Relaxed surfaces of SmCu4Ag (F-43m)

Miller indices refer to the conventional cell with roughly a = 7.1 Å. A slab's termination, or an adsorbate's site, needn't be the most stable one. Unless it was free, the lattice is the bulk crystal's, which may come from another functional.

A (111) slab (3 Ag, 12 Cu and 3 Sm atoms), relaxed in RPBE with the first 9 atoms held:
18
Lattice="5.1697 0 0 -2.5849 4.4771 0 0 0 26.5344" pbc="T T F"
Cu 0 1.474 6.581
Cu -1.309 3.74 6.581
Cu 1.309 3.74 6.581
Ag 2.585 1.492 7.815
Cu 0 2.985 8.594
Sm 0 0 9.133
Cu 2.585 0.017 10.701
Cu 1.307 2.23 10.701
Cu 3.863 2.23 10.701
Ag 0 0 12.273
Cu 2.585 1.492 12.774
Sm 0 2.985 13.316
Cu 1.29 0.745 14.909
Cu 3.88 0.745 14.909
Cu 2.585 2.987 14.909
Ag 0 2.985 16.446
Cu 0 0 16.929
Sm 2.585 1.492 17.48

A (111) slab with H2O added as an adsorbate (9 Ag, 36 Cu, 2 H, 1 O and 9 Sm atoms), relaxed in RPBE with the first 27 atoms held:
57
Lattice="0 8.9543 0 -7.7546 4.4771 0 0 0 26.5344" pbc="T T F"
Cu 0 1.474 6.581
Cu -6.478 3.74 6.581
Cu -3.861 3.74 6.581
Cu -1.309 3.74 6.581
Cu -2.585 5.951 6.581
Cu -6.446 8.217 6.581
Cu -3.894 8.217 6.581
Cu -1.276 8.217 6.581
Cu -5.17 10.428 6.581
Ag -2.585 1.492 7.815
Ag -5.17 5.97 7.815
Ag 0 5.97 7.815
Cu -5.17 2.985 8.594
Cu 0 2.985 8.594
Cu -2.585 7.462 8.594
Sm 0 0 9.133
Sm -2.585 4.477 9.133
Sm -5.17 8.954 9.133
Cu -3.863 2.23 10.701
Cu -1.307 2.23 10.701
Cu -5.17 4.494 10.701
Cu 0 4.494 10.701
Cu -6.448 6.707 10.701
Cu -3.892 6.707 10.701
Cu -1.278 6.707 10.701
Cu -2.585 8.971 10.701
Cu -6.477 11.184 10.701
Ag -7.753 4.48 12.271
Ag -2.582 4.479 12.27
Ag -5.17 8.954 12.269
Cu -2.583 1.493 12.769
Cu -5.168 5.972 12.767
Cu -7.753 10.448 12.767
Sm -5.167 2.987 13.312
Sm -0.003 2.982 13.319
Sm -2.58 7.468 13.313
Cu -1.291 0.75 14.924
Cu -2.582 2.986 14.907
Cu -6.462 5.224 14.905
Cu -3.867 5.222 14.902
Cu -1.291 5.228 14.906
Cu -5.171 7.464 14.903
Cu -6.46 9.702 14.902
Cu -3.879 9.699 14.899
Cu -7.751 11.949 14.906
Ag -5.163 2.986 16.438
Ag -2.581 7.476 16.439
Ag -0.003 2.987 16.453
Cu -7.735 4.48 16.941
Cu -2.575 4.476 16.925
Cu -5.173 8.955 16.919
Sm -5.157 5.966 17.469
Sm -7.747 10.464 17.475
Sm -2.601 10.45 17.556
H -0.701 0.8 19.441
O -1.414 1.379 19.829
H -0.964 2.244 19.925

A (111) slab with NH3 added as an adsorbate (9 Ag, 36 Cu, 3 H, 1 N and 9 Sm atoms), relaxed in RPBE with the first 27 atoms held:
58
Lattice="0 8.9543 0 -7.7546 4.4771 0 0 0 26.5344" pbc="T T F"
Cu 0 1.474 6.581
Cu -6.478 3.74 6.581
Cu -3.861 3.74 6.581
Cu -1.309 3.74 6.581
Cu -2.585 5.951 6.581
Cu -6.446 8.217 6.581
Cu -3.894 8.217 6.581
Cu -1.276 8.217 6.581
Cu -5.17 10.428 6.581
Ag -2.585 1.492 7.815
Ag -5.17 5.97 7.815
Ag 0 5.97 7.815
Cu -5.17 2.985 8.594
Cu 0 2.985 8.594
Cu -2.585 7.462 8.594
Sm 0 0 9.133
Sm -2.585 4.477 9.133
Sm -5.17 8.954 9.133
Cu -3.863 2.23 10.701
Cu -1.307 2.23 10.701
Cu -5.17 4.494 10.701
Cu 0 4.494 10.701
Cu -6.448 6.707 10.701
Cu -3.892 6.707 10.701
Cu -1.278 6.707 10.701
Cu -2.585 8.971 10.701
Cu -6.477 11.184 10.701
Ag -2.582 4.475 12.269
Ag -5.17 8.958 12.269
Ag -0.003 8.953 12.269
Cu -2.585 1.492 12.768
Cu -5.17 5.97 12.771
Cu 0 5.97 12.768
Sm -5.17 2.99 13.314
Sm -7.75 7.459 13.314
Sm -2.589 7.459 13.314
Cu -2.582 2.989 14.902
Cu -6.465 5.222 14.909
Cu -3.875 5.222 14.909
Cu -1.295 5.218 14.903
Cu -5.17 7.465 14.909
Cu -0.003 7.466 14.903
Cu -6.457 9.701 14.903
Cu -3.883 9.701 14.902
Cu -1.29 9.696 14.902
Ag -5.17 2.994 16.446
Ag -7.747 7.457 16.446
Ag -2.593 7.458 16.446
Cu -2.584 4.477 16.931
Cu -5.17 8.955 16.931
Cu -0.001 8.954 16.931
Sm -2.585 1.492 17.466
Sm 0 5.97 17.465
Sm -5.17 5.97 17.558
N -5.17 5.97 20.193
H -5.685 5.169 20.57
H -4.218 5.923 20.57
H -5.606 6.817 20.57

A (111) slab with NH3 added as an adsorbate (9 Ag, 36 Cu, 3 H, 1 N and 9 Sm atoms), relaxed in RPBE with the first 27 atoms held:
58
Lattice="0 8.9543 0 -7.7546 4.4771 0 0 0 26.5344" pbc="T T F"
Sm -2.585 1.492 6.538
Sm -5.17 5.97 6.538
Sm 0 5.97 6.538
Cu 0 0 7.091
Cu -2.585 4.477 7.091
Cu -5.17 8.954 7.091
Ag -5.17 2.985 7.571
Ag 0 2.985 7.571
Ag -2.585 7.462 7.571
Cu -1.29 0.745 9.109
Cu -2.585 2.987 9.109
Cu -6.464 5.222 9.109
Cu -3.875 5.222 9.109
Cu -1.294 5.222 9.109
Cu -5.17 7.464 9.109
Cu 0 7.464 9.109
Cu -6.46 9.699 9.109
Cu -3.879 9.699 9.109
Sm -5.17 2.985 10.701
Sm 0 2.985 10.701
Sm -2.585 7.462 10.701
Cu -2.585 1.492 11.246
Cu -5.17 5.97 11.246
Cu 0 5.97 11.246
Ag 0 0 11.756
Ag -2.585 4.477 11.756
Ag -5.17 8.954 11.756
Cu -3.862 2.236 13.315
Cu -1.307 2.234 13.313
Cu -5.17 4.491 13.327
Cu -6.445 6.711 13.319
Cu -3.895 6.711 13.318
Cu -1.277 6.711 13.313
Cu -7.752 8.975 13.313
Cu -2.587 8.975 13.313
Cu -6.478 11.191 13.315
Sm -7.752 4.484 14.883
Sm -2.586 4.484 14.883
Sm -5.17 8.985 14.896
Cu -0.006 2.996 15.413
Cu -2.579 7.474 15.413
Cu -5.17 11.894 15.455
Ag -2.605 1.509 16.207
Ag -5.171 5.986 16.176
Ag -7.733 10.463 16.211
Cu -0.017 1.498 17.432
Cu -6.488 3.793 17.408
Cu -3.852 3.796 17.407
Cu -1.302 3.762 17.433
Cu -2.567 5.975 17.431
Cu -6.443 8.211 17.415
Cu -3.897 8.209 17.415
Cu -1.283 8.241 17.433
Cu -5.167 10.473 17.608
N -5.102 10.668 19.814
H -4.153 10.467 20.139
H -5.722 9.966 20.223
H -5.371 11.576 20.199
